Relaxed point defects in CuIn2Se3Br (Cm)

Each is one defect in a periodic cell, named by the atoms that it adds and removes. Nearby atoms may have rearranged, and its site needn't be the most stable one. Unless it was free, the lattice is the bulk crystal's, which may come from another functional.

One Br vacancy (Br7Cu8In16Se24, charge +1), loosely relaxed in r2SCAN:
55
Lattice="1.1704 8.2325 -7.0078 1.1704 -8.2325 -7.0078 -13.6448 0 -0.0741" pbc="T T T"
Se -5.661 -2.052 -12.022
Se -5.662 2.038 -12.019
Se 1.088 -0.005 -11.864
In -11.769 -2.081 -10.62
In -4.942 -0.006 -10.612
In -11.768 2.075 -10.62
Se -9.128 -2.043 -10.361
Se -9.128 2.039 -10.36
Se -2.285 -4.116 -10.326
Se -2.309 -0.004 -10.31
Se -2.286 4.108 -10.326
In -8.538 -4.112 -8.864
In -8.538 4.108 -8.86
In -1.725 -6.148 -8.781
In -1.747 -2.056 -8.786
In -8.557 -0.001 -8.827
In -1.747 2.05 -8.787
In -1.722 6.143 -8.784
Se -6.036 -4.115 -8.231
Se 0.771 -2.064 -8.159
Se -6.045 -0.004 -8.218
Se 0.77 2.062 -8.159
Se -6.035 4.107 -8.227
Se 0.796 -6.152 -8.142
Se 0.798 6.151 -8.141
Cu -5.625 -6.174 -7.06
Cu -12.437 0 -7.087
Cu -5.619 6.169 -7.059
Cu -12.432 -4.083 -7.019
Cu -5.619 -2.059 -7.042
Cu -5.622 2.05 -7.038
Cu -12.432 4.081 -7.02
Br -3.132 -6.219 -6.656
Br -9.924 -4.265 -6.729
Br -9.938 -0.002 -6.671
Br -9.924 4.261 -6.724
Br -3.129 6.221 -6.658
Br -3.118 -2.084 -6.633
Br -3.12 2.083 -6.633
Se -6.786 -2.032 -4.963
Se -0.02 -0.006 -4.985
Se -6.788 2.016 -4.959
Se -0.028 -4.123 -4.935
Se -0.031 4.114 -4.937
In -6.096 -4.142 -3.62
In -12.991 -2.04 -3.645
In -5.869 -0.007 -3.63
In -12.995 2.034 -3.647
In -6.094 4.132 -3.622
Se -10.322 -2.181 -3.531
Se -10.326 2.178 -3.534
Se -3.292 -0.003 -3.33
In -9.277 0.001 -2.713
Se -7.166 -0.002 -1.258
Cu -0.506 0.001 -0.049

One Br vacancy (Br7Cu8In16Se24, charge -1), relaxed in r2SCAN:
55
Lattice="1.1704 8.2325 -7.0078 1.1704 -8.2325 -7.0078 -13.6448 0 -0.0741" pbc="T T T"
Se -5.597 -2.061 -12.036
Se 1.28 -0.004 -12.023
Se -5.596 2.048 -12.036
In -11.704 -2.083 -10.709
In -11.704 2.076 -10.709
In -4.914 -0.005 -10.641
Se -2.283 -4.122 -10.369
Se -9.075 -2.072 -10.393
Se -2.258 -0.003 -10.36
Se -9.077 2.067 -10.382
Se -2.284 4.116 -10.368
In -8.551 -4.208 -8.925
In -8.544 -0.004 -8.863
In -8.551 4.203 -8.916
In -1.705 -2.073 -8.848
In -1.704 2.069 -8.85
Se 0.813 -6.16 -8.275
Se 0.814 6.155 -8.274
Se -6.035 -4.126 -8.236
Se 0.817 -2.059 -8.238
Se -6.025 -0.001 -8.243
Se 0.818 2.053 -8.238
Se -6.034 4.124 -8.232
Cu -5.609 -6.243 -7.118
Cu -12.399 -4.119 -7.117
Cu -5.615 -2.064 -7.064
Cu -12.438 -0.002 -7.1
Cu -5.616 2.062 -7.062
Cu -12.402 4.112 -7.116
Cu -5.611 6.242 -7.118
Br -3.082 -6.158 -6.706
Br -9.903 -4.125 -6.725
Br -3.082 -2.052 -6.697
Br -9.917 -0.005 -6.711
Br -3.082 2.049 -6.699
Br -9.907 4.136 -6.716
Br -3.082 6.154 -6.706
Se 0.026 -4.112 -5.007
Se -6.799 -2.058 -5.01
Se -0.008 -0.007 -4.988
Se -6.8 2.046 -5.008
Se 0.024 4.099 -5.005
In -12.787 -2.058 -3.731
In -12.789 2.047 -3.731
In -6.116 -4.113 -3.622
In -6.114 4.105 -3.623
In -6.291 -0.005 -3.489
Se -3.565 -0.003 -3.342
Se -10.27 -1.901 -3.208
Se -10.274 1.89 -3.203
In -2.889 -2.036 -1.86
In -2.889 2.031 -1.86
Se -7.465 -0.001 -1.204
In -10.43 -0.007 -0.896
Cu -0.119 -0.001 -0.17

One Se vacancy (Br8Cu8In16Se23, charge +2), relaxed in r2SCAN:
55
Lattice="1.1704 8.2325 -7.0078 1.1704 -8.2325 -7.0078 -13.6448 0 -0.0741" pbc="T T T"
Br -8.765 0.008 -13.819
Se -5.694 -2.059 -12.034
Se -5.691 2.059 -12.034
In -4.962 0.002 -10.668
Se -9.144 -2.053 -10.395
Se -9.142 2.061 -10.394
Se -2.298 -4.107 -10.35
Se -2.297 0.002 -10.336
In -11.666 2.599 -10.252
Se -2.296 4.115 -10.348
In -11.667 -2.602 -10.242
In -8.468 -4.166 -8.889
In -8.467 4.173 -8.885
In -1.872 -2.065 -8.8
In -8.561 0.006 -8.82
In -1.869 2.072 -8.802
Se -6.049 0.004 -8.251
Se 0.738 -6.089 -8.215
Se -5.99 -4.117 -8.239
Se -5.988 4.124 -8.238
Se 0.745 6.088 -8.215
Se 0.671 -1.996 -8.081
Se 0.674 2.005 -8.085
Cu -12.344 -4.062 -7.057
Cu -5.655 -2.046 -7.054
Cu -5.649 2.054 -7.054
Cu -5.611 -6.176 -7.05
Cu -12.359 0.007 -6.959
Cu -12.349 4.061 -7.037
Cu -5.612 6.183 -7.048
Br -9.892 -4.109 -6.75
Br -9.925 0.006 -6.663
Br -9.892 4.122 -6.748
Br -3.105 -6.188 -6.628
Br -3.153 -2.054 -6.612
Br -3.148 2.064 -6.612
Br -3.103 6.2 -6.629
Se -0.021 -4.096 -4.996
Se -6.858 -2.053 -5.012
Se -0.1 -0.002 -4.98
Se -6.857 2.051 -5.015
Se -0.032 4.097 -4.987
In -6.114 -4.114 -3.663
In -12.929 -2 -3.664
In -12.933 1.999 -3.662
In -6.117 4.115 -3.664
In -6.102 0.001 -3.644
Se -10.287 -2.064 -3.459
Se -10.29 2.07 -3.461
Se -3.456 0.002 -3.349
In -9.673 0.005 -1.951
In -2.974 -2.047 -1.81
In -2.982 2.055 -1.812
Se -7.196 0.003 -1.239
Cu -13.29 0.001 -0.86

One Se vacancy (Br8Cu8In16Se23, charge -2), relaxed in r2SCAN:
55
Lattice="1.1704 8.2325 -7.0078 1.1704 -8.2325 -7.0078 -13.6448 0 -0.0741" pbc="T T T"
Br -8.779 0.004 -13.707
Se 1.177 -0.005 -11.953
Se -5.433 -1.885 -11.808
Se -5.401 1.862 -11.801
In -11.769 -2.057 -10.601
In -11.809 2.056 -10.591
Se -9.088 -2.072 -10.426
Se -9.117 2.069 -10.422
Se -2.273 4.259 -10.397
In -4.102 -0.008 -10.277
In -2.099 -1.861 -9.168
In -8.359 0.005 -8.967
In -2.19 1.874 -9.023
In -8.512 -4.099 -8.867
In -8.516 4.097 -8.875
Se 0.542 -2.021 -8.295
Se 0.514 2.027 -8.28
Se 0.76 -6.173 -8.202
Se -6.019 -4.109 -8.204
Se -5.895 0.007 -8.191
Se -6.021 4.102 -8.214
Se 0.764 6.174 -8.202
Cu 1.169 0.006 -7.155
Cu 1.077 -4.027 -7.111
Cu 1.09 4.029 -7.108
Cu -5.681 -6.159 -6.976
Cu -5.522 -2.046 -6.964
Cu -5.69 6.148 -6.974
Br -9.944 -0.002 -6.91
Cu -5.541 2.051 -6.942
Br -10.011 -4.074 -6.785
Br -10.001 4.082 -6.784
Br -3.06 -2.18 -6.666
Br -3.111 -6.215 -6.642
Br -3.117 6.251 -6.648
Br -3.099 2.28 -6.53
Se 0.037 -4.129 -4.972
Se -6.889 -2.076 -5.005
Se 0.071 -0.005 -5.02
Se -6.924 2.058 -4.99
Se 0.049 4.126 -4.969
In -12.955 -2.057 -3.666
In -12.956 2.05 -3.667
In -6.047 -4.119 -3.646
In -6.143 -0.005 -3.636
In -6.066 4.11 -3.646
Se -10.301 -2.051 -3.351
Se -3.459 3.95 -3.407
Se -3.498 -0.002 -3.339
Se -10.304 2.052 -3.346
In -2.936 -2.043 -1.809
In -9.717 0 -1.831
In -2.938 2.041 -1.806
Se -7.213 -0.005 -1.194
Cu -0.006 0.003 -0.01

One Se vacancy (Br8Cu8In16Se23, charge -1, atomic moments summing to 0.7 μB), relaxed in r2SCAN:
55
Lattice="1.1704 8.2325 -7.0078 1.1704 -8.2325 -7.0078 -13.6448 0 -0.0741" pbc="T T T"
Br -8.797 0.003 -13.705
Se 1.148 -0.002 -11.969
Se -5.401 -1.891 -11.79
Se -5.397 1.879 -11.785
In -11.766 -2.057 -10.644
In -11.782 2.059 -10.64
Se -2.291 -4.191 -10.39
Se -9.094 -2.069 -10.439
Se -9.106 2.074 -10.437
Se -2.287 4.177 -10.38
In -4.192 -0.003 -10.297
In -2.017 -1.847 -9.075
In -8.395 0.005 -8.967
In -2.035 1.846 -9.025
In -8.544 -4.097 -8.869
In -8.544 4.104 -8.873
Se 0.573 -2.024 -8.295
Se 0.57 2.033 -8.286
Se 0.767 -6.174 -8.222
Se -6.049 -4.126 -8.178
Se -5.924 0.003 -8.189
Se -6.05 4.121 -8.184
Se 0.768 6.177 -8.221
Cu 1.083 -4.051 -7.103
Cu 1.168 0.003 -7.149
Cu 1.095 4.059 -7.096
Cu -5.648 -6.168 -6.951
Cu -5.569 -2.052 -6.978
Cu -5.579 2.051 -6.966
Cu -5.649 6.161 -6.954
Br -9.946 0.002 -6.894
Br -10.027 -4.053 -6.778
Br -10.017 4.06 -6.774
Br -3.092 -6.2 -6.659
Br -3.086 -2.164 -6.681
Br -3.093 6.224 -6.657
Br -3.099 2.201 -6.64
Se 0.011 -4.12 -4.982
Se -6.881 -2.076 -4.986
Se 0.054 -0.001 -5.026
Se -6.896 2.064 -4.978
Se 0.015 4.121 -4.98
In -12.942 -2.051 -3.684
In -12.942 2.052 -3.684
In -6.078 -4.106 -3.598
In -6.147 -0.004 -3.607
In -6.084 4.098 -3.596
Se -10.296 -2.048 -3.359
Se -10.297 2.053 -3.356
Se -3.494 -0.004 -3.346
In -2.923 -2.062 -1.823
In -9.731 0.004 -1.827
In -2.923 2.056 -1.825
Se -7.225 -0.002 -1.176
Cu -0.014 0.004 -0.015

One In vacancy (Br8Cu8In15Se24, charge -3), loosely relaxed in r2SCAN:
55
Lattice="1.1704 8.2325 -7.0078 1.1704 -8.2325 -7.0078 -13.6448 0 -0.0741" pbc="T T T"
Br -8.789 0.004 -13.774
Se -5.579 -2.027 -11.982
Se -5.577 2.021 -11.983
Se 1.18 0 -11.936
In -11.569 -2.052 -10.658
In -11.568 2.054 -10.658
In -5.039 -0.001 -10.408
Se -2.304 -4.105 -10.337
Se -9.079 -1.913 -10.272
Se -2.324 0.001 -10.324
Se -9.088 1.909 -10.251
Se -2.302 4.107 -10.336
In -8.637 -3.969 -8.92
In -8.636 3.973 -8.921
In -1.653 -2.04 -8.834
In -1.651 2.042 -8.834
Se -6.351 0.005 -8.27
Se 0.795 -6.153 -8.223
Se -6.094 -4.097 -8.23
Se 0.834 -2.003 -8.195
Se 0.835 2.012 -8.196
Se -6.092 4.102 -8.233
Se 0.796 6.164 -8.222
Cu -5.656 -1.938 -7.166
Cu -5.642 1.946 -7.165
Cu -5.675 -6.154 -7.085
Cu -12.43 -4.07 -7.096
Cu -12.431 4.082 -7.098
Cu -5.676 6.159 -7.085
Cu -12.312 0.006 -6.908
Br -3.12 -6.2 -6.719
Br -9.925 -4.256 -6.707
Br -3.099 -2.102 -6.714
Br -3.094 2.107 -6.712
Br -9.926 4.271 -6.71
Br -3.121 6.203 -6.719
Br -10.001 0.003 -6.444
Se 0.005 -4.14 -4.96
Se -6.752 -2.082 -5.036
Se -6.75 2.077 -5.04
Se 0.001 4.14 -4.963
Se -0.125 0 -4.929
In -12.888 -2.057 -3.709
In -12.888 2.061 -3.709
In -6.145 -4.13 -3.594
In -6.159 0 -3.649
In -6.147 4.127 -3.594
Se -10.265 -2.095 -3.391
Se -10.265 2.097 -3.388
Se -3.497 0.001 -3.334
In -9.77 0.001 -1.927
In -2.878 -2.065 -1.847
In -2.878 2.069 -1.848
Se -7.252 0.002 -1.244
Cu -0.037 0.008 -0.012

One In vacancy (Br8Cu8In15Se24, charge -2, atomic moments summing to 0.9 μB), loosely relaxed in r2SCAN:
55
Lattice="1.1704 8.2325 -7.0078 1.1704 -8.2325 -7.0078 -13.6448 0 -0.0741" pbc="T T T"
Br -8.783 0.003 -13.768
Se -5.603 -2.03 -11.995
Se -5.602 2.027 -11.993
Se 1.17 0.001 -11.943
In -11.56 -2.044 -10.677
In -11.552 2.042 -10.673
In -5.026 -0.001 -10.447
Se -2.299 -4.101 -10.339
Se -2.326 0.001 -10.33
Se -2.296 4.104 -10.339
Se -9.082 -1.894 -10.247
Se -9.082 1.883 -10.216
In -8.663 -3.965 -8.915
In -8.665 3.974 -8.917
In -1.667 -2.037 -8.834
In -1.668 2.04 -8.833
Se -6.343 -0.001 -8.285
Se 0.797 -6.152 -8.221
Se -6.098 -4.078 -8.241
Se 0.828 -2.019 -8.207
Se 0.827 2.025 -8.207
Se -6.098 4.083 -8.242
Se 0.797 6.161 -8.222
Cu -5.618 1.929 -7.154
Cu -5.675 -6.147 -7.088
Cu -12.427 -4.074 -7.083
Cu -5.621 -1.931 -7.146
Cu -12.427 4.083 -7.088
Cu -5.676 6.15 -7.089
Cu -12.305 0.008 -6.97
Br -3.128 -6.189 -6.719
Br -9.926 -4.24 -6.688
Br -3.084 -2.085 -6.693
Br -3.086 2.102 -6.693
Br -9.929 4.259 -6.69
Br -3.127 6.198 -6.717
Br -10.021 -0.002 -6.421
Se 0.001 -4.148 -4.951
Se -6.766 -2.076 -5.028
Se -6.764 2.075 -5.033
Se -0.004 4.144 -4.956
Se -0.104 0 -4.941
In -12.885 -2.062 -3.709
In -12.885 2.064 -3.709
In -6.128 -4.136 -3.605
In -6.139 0.002 -3.643
In -6.131 4.136 -3.606
Se -10.261 -2.098 -3.391
Se -10.262 2.105 -3.389
Se -3.488 0 -3.337
In -9.785 0.004 -1.928
In -2.88 -2.066 -1.842
In -2.88 2.069 -1.844
Se -7.258 0.002 -1.249
Cu -0.026 0.006 -0.011

One interstitial Br atom (Br9Cu8In16Se24, charge +1), loosely relaxed in r2SCAN:
57
Lattice="1.1704 8.2325 -7.0078 1.1704 -8.2325 -7.0078 -13.6448 0 -0.0741" pbc="T T T"
Br -7.017 -1.212 -12.768
Se -4.907 -2.068 -12.005
Se -5.677 2.057 -12.016
Se 1.08 0.029 -11.95
In -11.784 2.081 -10.659
In 1.767 -2.052 -10.584
In -4.836 0.179 -10.487
Se -9.138 2.048 -10.377
Se -2.315 4.111 -10.429
Se -2.403 -4.05 -10.343
Se -9.253 -2.082 -10.271
Se -2.234 0.076 -10.277
In -8.708 -4.144 -8.784
In -1.796 -2.025 -8.762
In -8.645 0.008 -8.83
In -1.711 2.161 -8.78
In -8.594 4.116 -8.848
Se -6.058 4.092 -8.265
Se 0.679 -6.099 -8.239
Se -6.172 -4.121 -8.191
Se 0.713 -2.041 -8.172
Se -6.105 -0.019 -8.22
Se 0.785 2.091 -8.177
Se 0.758 6.181 -8.242
Cu -5.335 6.17 -7.373
Cu -5.646 -6.188 -7.055
Cu -5.627 2.042 -7.063
Br -10.259 -7.942 -6.99
Cu 1.125 -4.089 -6.992
Cu -5.671 -2.072 -7.045
Cu 1.14 0.023 -7.011
Cu 1.126 4.15 -6.997
Br -2.956 6.244 -6.802
Br -3.152 -6.171 -6.713
Br -9.992 0.011 -6.665
Br -3.144 2.129 -6.668
Br -10.013 4.057 -6.727
Br -10.021 -4.13 -6.612
Br -3.196 -2.039 -6.635
Se -6.913 2.043 -5.066
Se -6.906 -2.061 -5.028
Se -0.047 0.002 -4.963
Se -0.096 4.127 -4.972
Se -0.062 -4.101 -4.945
In -6.124 -4.093 -3.655
In -12.911 -2.044 -3.68
In -6.111 -0.006 -3.701
In -12.972 2.073 -3.687
Se -3.476 0.066 -3.471
In -6.212 3.94 -3.503
Se -10.274 -2.075 -3.402
Se -10.32 2.122 -3.435
In -2.866 -2.018 -2.016
In -9.726 0.033 -1.974
In -2.98 2.088 -1.875
Se -7.207 0.031 -1.309
Cu -0.319 0.047 -0.095

One interstitial Br atom (Br9Cu8In16Se24, charge -1), loosely relaxed in r2SCAN:
57
Lattice="1.1704 8.2325 -7.0078 1.1704 -8.2325 -7.0078 -13.6448 0 -0.0741" pbc="T T T"
Br -8.769 0.319 -13.789
Se -5.604 -2.042 -11.959
Se 1.173 0.009 -11.991
Se -5.611 2.053 -11.968
In -11.716 -2.052 -10.698
In -11.639 2.06 -10.716
Se -9.031 2.057 -10.574
In -4.922 4.097 -10.552
In -4.912 -4.084 -10.546
In -4.921 0.013 -10.55
Se -2.274 -4.104 -10.396
Se -9.093 -1.987 -10.385
Se -2.264 0.031 -10.317
Se -2.264 4.082 -10.315
In -8.6 -4.095 -8.929
In -1.736 -2.07 -8.856
In -1.59 2.057 -8.778
In -8.663 0.106 -8.724
In -8.664 4.011 -8.723
Se 0.749 -2.083 -8.254
Se 0.767 -6.173 -8.246
Se -6.097 -4.106 -8.202
Se -6.074 -0.001 -8.197
Se 0.947 2.062 -8.181
Se -6.075 4.113 -8.199
Se 0.751 6.203 -8.25
Cu -5.677 -6.177 -7.058
Cu -12.446 -4.115 -7.12
Cu -12.345 -0.031 -7.085
Cu -12.334 4.154 -7.081
Cu -5.637 -2.051 -7.034
Br -9.214 2.059 -6.979
Cu -5.591 2.057 -7.046
Cu -5.635 6.161 -7.031
Br -3.136 -6.175 -6.757
Br -9.942 -4.431 -6.786
Br -10.066 -1.033 -6.76
Br -3.107 -2.11 -6.698
Br -3.048 2.057 -6.675
Br -10.057 5.148 -6.749
Br -3.106 6.223 -6.693
Se 0.001 -4.127 -4.985
Se -6.776 -2.084 -4.954
Se 0.026 -0.007 -4.999
Se 0.025 4.119 -5.001
Se -6.634 2.053 -4.897
In -12.888 -2.066 -3.688
In -12.89 2.059 -3.696
In -6.082 -0.041 -3.538
Se -10.246 2.058 -3.476
Se -10.265 -2.127 -3.373
Se -3.444 -0.02 -3.386
In -9.769 -0.017 -1.918
In -2.898 2.055 -1.888
In -2.905 -2.05 -1.844
Se -7.265 -0.017 -1.193
Cu -13.612 0.005 -0.109

One interstitial Se atom (Br8Cu8In16Se25, charge -2), loosely relaxed in r2SCAN:
57
Lattice="1.1704 8.2325 -7.0078 1.1704 -8.2325 -7.0078 -13.6448 0 -0.0741" pbc="T T T"
Cu -11.07 -0.004 -13.976
Se -5.609 -2.098 -11.971
Se -5.575 2.053 -11.972
Se 1.182 -0.015 -11.947
In -11.723 2.056 -10.662
In -11.708 -2.084 -10.648
In -4.958 -0.022 -10.588
In -4.948 -4.134 -10.527
Se -9.08 2.049 -10.461
Se -2.308 -0.013 -10.386
Se -2.303 4.12 -10.389
Se -2.289 -4.14 -10.324
Se -9.123 -2.228 -10.176
In -1.719 -2.058 -8.861
In -8.621 -0.032 -8.884
In -1.738 2.054 -8.893
In -8.617 4.152 -8.913
In -8.733 -4.346 -8.568
Se 0.979 -6.176 -8.151
Se -6.089 -4.115 -8.187
Se 0.758 -2.086 -8.198
Se -6.097 -0.004 -8.218
Se 0.744 2.057 -8.213
Se -6.099 4.123 -8.227
Se 0.75 6.197 -8.205
Cu -5.588 -6.176 -7.052
Cu -5.671 2.063 -7.069
Se -9.576 -6.177 -7.031
Cu -12.217 -4.117 -6.965
Cu -5.635 -2.063 -7.048
Cu 1.157 -0.021 -7.022
Cu 1.157 4.137 -7.025
Cu -5.644 6.181 -7.049
Br -9.972 0.322 -6.763
Br -9.968 3.79 -6.795
Br -3.055 -6.176 -6.703
Br -3.102 -1.994 -6.703
Br -3.133 2.062 -6.747
Br -3.109 6.108 -6.706
Br -10.07 -3.058 -6.401
Br -10.092 7.161 -6.419
Se -6.775 -2.027 -4.964
Se -6.757 2.055 -4.963
Se 0.019 -4.11 -4.947
Se 0.003 0.027 -4.933
Se 0.012 4.086 -4.933
In -12.677 2.056 -3.668
Se -10.102 2.061 -3.672
In -6.123 -4.102 -3.585
In -12.887 -2.036 -3.646
In -6.119 0.014 -3.52
Se -3.461 0.021 -3.317
Se -10.296 -1.881 -3.189
In -2.897 -2.062 -1.857
In -2.711 2.057 -1.793
In -9.909 0.228 -1.564
Se -7.264 -0.002 -1.182

One interstitial Cu atom (Br8Cu9In16Se24, charge +1), loosely relaxed in r2SCAN:
57
Lattice="1.1704 8.2325 -7.0078 1.1704 -8.2325 -7.0078 -13.6448 0 -0.0741" pbc="T T T"
Br -8.765 -0.013 -13.722
Se -5.661 -2.047 -12.082
Se 1.176 0.003 -11.999
Se -5.668 2.052 -12.05
In -11.748 -2.041 -10.688
In -4.9 -0.001 -10.693
In -11.734 2.056 -10.706
Se -2.295 -4.125 -10.384
Se -9.102 -2.051 -10.39
Se -2.263 -0.007 -10.403
Se -9.085 2.057 -10.418
Se -2.264 4.121 -10.404
In -1.728 -2.06 -8.864
In -8.488 0.016 -8.912
In -1.728 2.058 -8.884
In -8.488 4.098 -8.908
In -8.534 -4.076 -8.845
Se -6.02 -4.137 -8.275
Se -5.988 -0.025 -8.283
Se -5.986 4.141 -8.282
Se 0.761 -6.173 -8.217
Se 0.792 -2.076 -8.223
Se 0.79 2.063 -8.239
Se 0.789 6.2 -8.227
Cu -5.562 2.057 -7.201
Cu -5.601 -6.175 -7.061
Cu -12.434 -4.128 -7.101
Cu -5.579 -2.088 -7.092
Cu 1.049 -0.001 -7.084
Cu 1.036 4.132 -7.088
Cu -5.577 6.204 -7.09
Br -3.114 -6.174 -6.678
Br -9.935 -4.1 -6.716
Br -3.092 -2.066 -6.705
Br -9.887 0.068 -6.702
Br -3.082 2.059 -6.717
Br -9.875 4.041 -6.694
Br -3.091 6.184 -6.703
Cu -9.077 2.052 -5.423
Se -6.833 -2.079 -5.076
Se -6.719 2.053 -5.087
Se 0.004 -4.126 -4.992
Se -0.011 -0.023 -4.985
Se -0.008 4.134 -4.985
In -6.071 -4.123 -3.687
In -12.92 -2.078 -3.681
In -6.107 -0.06 -3.655
In -13.011 2.056 -3.693
In -6.104 4.169 -3.656
Se -10.274 -2.07 -3.378
Se -3.467 0.004 -3.378
Se -10.33 2.057 -3.335
In -2.901 -2.058 -1.857
In -9.709 -0.041 -1.836
In -2.931 2.056 -1.832
Se -7.194 0.018 -1.267
Cu -13.604 0.018 -0.094

One interstitial In atom (Br8Cu8In17Se24, charge +3), relaxed in r2SCAN:
57
Lattice="1.1704 8.2325 -7.0078 1.1704 -8.2325 -7.0078 -13.6448 0 -0.0741" pbc="T T T"
Br -8.613 0.023 -13.773
Se -5.656 -2.048 -12.072
Se -5.283 2.084 -12.072
Se 1.119 -0.036 -11.986
In -11.788 -2.087 -10.678
In -4.845 -0.154 -10.558
In 1.633 2.066 -10.642
Se -2.226 -4.076 -10.438
Se -9.118 -2.014 -10.436
Se -2.249 0.03 -10.351
Se -2.248 4.127 -10.351
Se -9.255 2.072 -10.15
In -8.372 -4.123 -9.118
In -1.729 -2.059 -8.83
In -1.767 2.08 -8.762
In -8.482 -0.146 -8.743
In -8.485 4.297 -8.749
Se -5.954 -4.021 -8.294
Se 0.766 -6.162 -8.236
Se 0.792 -2.017 -8.207
Se -5.98 0.075 -8.213
Se 0.772 2.065 -8.179
Se -5.98 4.126 -8.218
Se 0.797 6.154 -8.202
Cu -5.466 -6.131 -7.319
Cu 0.851 -4.093 -7.118
Cu -12.431 0.023 -7.082
Cu -12.431 4.106 -7.085
Cu -5.517 -1.972 -7.037
Cu -5.528 2.112 -6.986
Cu -5.521 6.183 -7.049
Br -9.815 -4.13 -6.77
Br -3.059 -6.151 -6.722
Br -3.067 -2.074 -6.659
Br -9.933 -0.016 -6.675
Br -9.932 4.154 -6.681
Br -3.065 6.225 -6.662
Br -3.082 2.072 -6.588
In -8.995 -6.164 -5.333
Se -6.83 -2.012 -5.058
Se -0.05 -4.064 -4.973
Se -0.017 0.007 -5.001
Se -6.857 2.087 -5.032
Se -0.018 4.121 -5.005
In -12.955 -2.011 -3.665
In -6.002 0.049 -3.712
In -12.968 2.066 -3.708
In -6.014 4.128 -3.705
In -6.015 -3.91 -3.556
Se -10.289 2.075 -3.522
Se -10.284 -2.068 -3.433
Se -3.388 0 -3.43
In -9.535 0.042 -2.117
In -2.92 2.081 -1.911
In -2.894 -2.015 -1.823
Se -7.115 -0.013 -1.295
Cu -0.326 0.002 -0.118

One interstitial In atom (Br8Cu8In17Se24, charge +1), relaxed in r2SCAN:
57
Lattice="1.1704 8.2325 -7.0078 1.1704 -8.2325 -7.0078 -13.6448 0 -0.0741" pbc="T T T"
Cu -11.261 0.02 -14.03
Br -8.74 0.327 -13.689
Se -5.635 -2.07 -12.029
Se -5.49 2.096 -12.009
Se 1.175 0.004 -11.93
Se -9.034 -1.891 -10.686
In -11.705 -2.062 -10.646
In -4.921 -0.032 -10.621
In -11.771 2.04 -10.604
In -4.746 4.117 -10.535
Se -2.177 -4.116 -10.434
Se -2.288 0.044 -10.358
Se -2.154 4.117 -10.26
Se -9.144 2.039 -10.145
In -8.29 -4.12 -9.56
In -1.755 -2.041 -8.887
In -8.529 -0.131 -8.821
In -1.686 2.024 -8.743
In -8.521 4.118 -8.663
In -1.687 6.212 -8.741
Se -6.002 -4.116 -8.359
Se 0.728 -6.223 -8.211
Se 0.728 -2.014 -8.217
Se -6.017 -0.008 -8.234
Se -5.972 4.119 -8.202
Se 0.827 2.035 -8.118
Se 0.826 6.189 -8.116
Br -10.175 -4.116 -7.75
Cu -5.573 -6.14 -7.129
Cu 0.833 -4.115 -7.111
Cu -5.575 -2.091 -7.125
Cu -5.583 2.042 -7.053
Cu -5.583 6.196 -7.052
Cu -12.432 -0.028 -7.023
Cu -12.442 4.111 -7.046
Br -3.094 -6.112 -6.71
Br -3.093 -2.113 -6.714
Br -9.911 -0.339 -6.685
Br -3.097 2.01 -6.62
Br -9.936 4.121 -6.563
Br -3.097 6.231 -6.617
In -9.008 -4.121 -5.152
Se -6.662 -2.098 -5
Se -6.806 2.066 -5.023
Se 0.047 -4.121 -4.91
Se 0.003 -0.015 -4.922
Se 0.023 4.109 -4.921
Se -10.206 1.886 -3.681
In -5.94 4.115 -3.701
In -12.944 -2.047 -3.594
In -6.088 0.032 -3.615
In -12.878 2.051 -3.634
Se -3.455 -0.041 -3.348
Se -10.319 -2.041 -3.137
In -2.924 2.045 -1.875
In -9.701 0.131 -1.814
Se -7.187 0.009 -1.227

One interstitial In atom (Br8Cu8In17Se24, charge +2, atomic moments summing to 0.7 μB), loosely relaxed in r2SCAN:
57
Lattice="1.1704 8.2325 -7.0078 1.1704 -8.2325 -7.0078 -13.6448 0 -0.0741" pbc="T T T"
Se -5.642 -2.045 -12.053
Se 1.152 -0.002 -11.983
Se -5.264 2.075 -12.037
In -11.758 -2.048 -10.663
In -4.866 -0.109 -10.561
In 1.702 2.075 -10.587
Se -9.089 -1.937 -10.478
Se -2.208 -4.073 -10.426
Se -2.258 0.035 -10.325
Se -2.26 4.125 -10.326
Se -9.282 2.073 -10.058
In -8.393 -4.076 -9.17
In -1.715 -2.048 -8.828
In -8.519 -0.096 -8.723
In -1.772 2.082 -8.749
In -8.53 4.247 -8.725
Se -5.971 -4.066 -8.303
Se 0.806 -6.149 -8.217
Se 0.795 -1.995 -8.198
Se -5.999 0.038 -8.205
Se 0.751 2.08 -8.154
Se -6.009 4.127 -8.216
Se 0.789 6.164 -8.196
Cu -5.489 -6.159 -7.266
Cu 1.024 -4.073 -7.084
Cu -5.549 -2.033 -7.059
Cu -12.436 0.04 -7.056
Cu -12.436 4.126 -7.063
Cu -5.551 6.187 -7.059
Br -9.897 -3.882 -6.975
Cu -5.585 2.09 -7.012
Br -9.908 8.028 -6.975
Br -3.04 -6.152 -6.752
Br -3.076 -2.086 -6.673
Br -3.079 6.249 -6.67
Br -9.944 -0.044 -6.628
Br -3.122 2.087 -6.595
Br -9.948 4.194 -6.624
In -9.113 -6.162 -5.482
Se -0.009 -4.085 -4.98
Se -6.812 -2.032 -5.047
Se -0.008 0.009 -4.961
Se -6.84 2.081 -5.009
Se -0.001 4.136 -4.963
In -12.936 -2.036 -3.653
In -6 0.029 -3.693
In -12.921 2.072 -3.684
In -5.996 4.131 -3.691
In -6.039 -3.968 -3.557
Se -10.265 -2.145 -3.471
Se -10.257 2.075 -3.543
Se -3.383 0 -3.417
In -9.57 -0.009 -2.159
In -2.868 2.08 -1.913
In -2.891 -2.023 -1.821
Se -7.146 -0.017 -1.297
Cu -0.157 0.013 -0.071
